Relaxed crystal structures

SrGe2 (P-3m1), relaxed in r2SCAN:
{"group": "P-3m1", "cell": {"a": 4.124, "c": 5.166}, "sites": [["Sr", "1a", 0, 0, 0], ["Ge", "2d", "1/3", "2/3", 0.4046]]}

SrGe2 (I41/amd), relaxed in r2SCAN:
{"group": "I4_1/amd", "origin": 1, "cell": {"a": 4.608, "c": 14.367}, "sites": [["Sr", "4a", 0, 0, 0], ["Ge", "8e", 0, 0, 0.4154]]}

SrGe2 (P6/mmm), relaxed in r2SCAN:
{"group": "P6/mmm", "cell": {"a": 4.436, "c": 4.522}, "sites": [["Sr", "1a", 0, 0, 0], ["Ge", "2d", "1/3", "2/3", 0.5]]}

SrGe2 (Cmmm), relaxed in r2SCAN:
{"group": "Cmmm", "cell": {"a": 4.099, "b": 8.267, "c": 4.558}, "sites": [["Sr", "2a", 0, 0, 0], ["Ge", "4j", 0, 0.3379, 0.5]]}

SrGe2 (P42/mmc), relaxed in r2SCAN:
{"group": "P4_2/mmc", "cell": {"a": 4.647, "c": 14.222}, "sites": [["Sr", "2c", 0, 0.5, 0], ["Sr", "2f", 0.5, 0.5, 0.25], ["Ge", "4g", 0, 0, 0.1639], ["Ge", "4i", 0, 0.5, 0.4126]]}

SrGe2 (Cmcm), relaxed in r2SCAN:
{"group": "Cmcm", "cell": {"a": 3.938, "b": 20.318, "c": 3.914}, "sites": [["Sr", "4c", 0, 0.1138, 0.25], ["Ge", "4c", 0, 0.7493, 0.25], ["Ge", "4c", 0, 0.4648, 0.25]]}

SrGe2 (P63/mmc), relaxed in r2SCAN:
{"group": "P6_3/mmc", "cell": {"a": 4.127, "c": 10.408}, "sites": [["Sr", "2b", 0, 0, 0.25], ["Ge", "4f", "1/3", "2/3", 0.0454]]}

SrGe2 (P4332), relaxed in r2SCAN:
{"group": "P4_332", "cell": {"a": 6.752}, "sites": [["Sr", "4a", 0.125, 0.125, 0.125], ["Ge", "8c", 0.4313, 0.4313, 0.4313]]}

SrGe2 (Imma), relaxed in r2SCAN:
{"group": "Imma", "cell": {"a": 4.594, "b": 4.703, "c": 28.48}, "sites": [["Sr", "4e", 0, 0.25, 0.5638], ["Sr", "4e", 0, 0.25, 0.3109], ["Ge", "4e", 0, 0.25, 0.0183], ["Ge", "4e", 0, 0.25, 0.1059], ["Ge", "4e", 0, 0.25, 0.8566], ["Ge", "4e", 0, 0.25, 0.7712]]}

SrGe2 (Cmmm), relaxed in r2SCAN:
{"group": "Cmmm", "cell": {"a": 4.539, "b": 39.216, "c": 4.304}, "sites": [["Sr", "2c", 0.5, 0, 0.5], ["Sr", "4i", 0, 0.3983, 0], ["Sr", "4j", 0, 0.2992, 0.5], ["Ge", "4i", 0, 0.0335, 0], ["Ge", "4j", 0, 0.0692, 0.5], ["Ge", "4j", 0, 0.1349, 0.5], ["Ge", "4i", 0, 0.1697, 0], ["Ge", "4i", 0, 0.234, 0]]}

SrGe2 (Cmmm), relaxed in r2SCAN:
{"group": "Cmmm", "cell": {"a": 4.627, "b": 21.407, "c": 4.656}, "sites": [["Sr", "2c", 0.5, 0, 0.5], ["Sr", "4i", 0, 0.3311, 0], ["Ge", "4i", 0, 0.0579, 0], ["Ge", "4j", 0, 0.1085, 0.5], ["Ge", "4j", 0, 0.2224, 0.5]]}
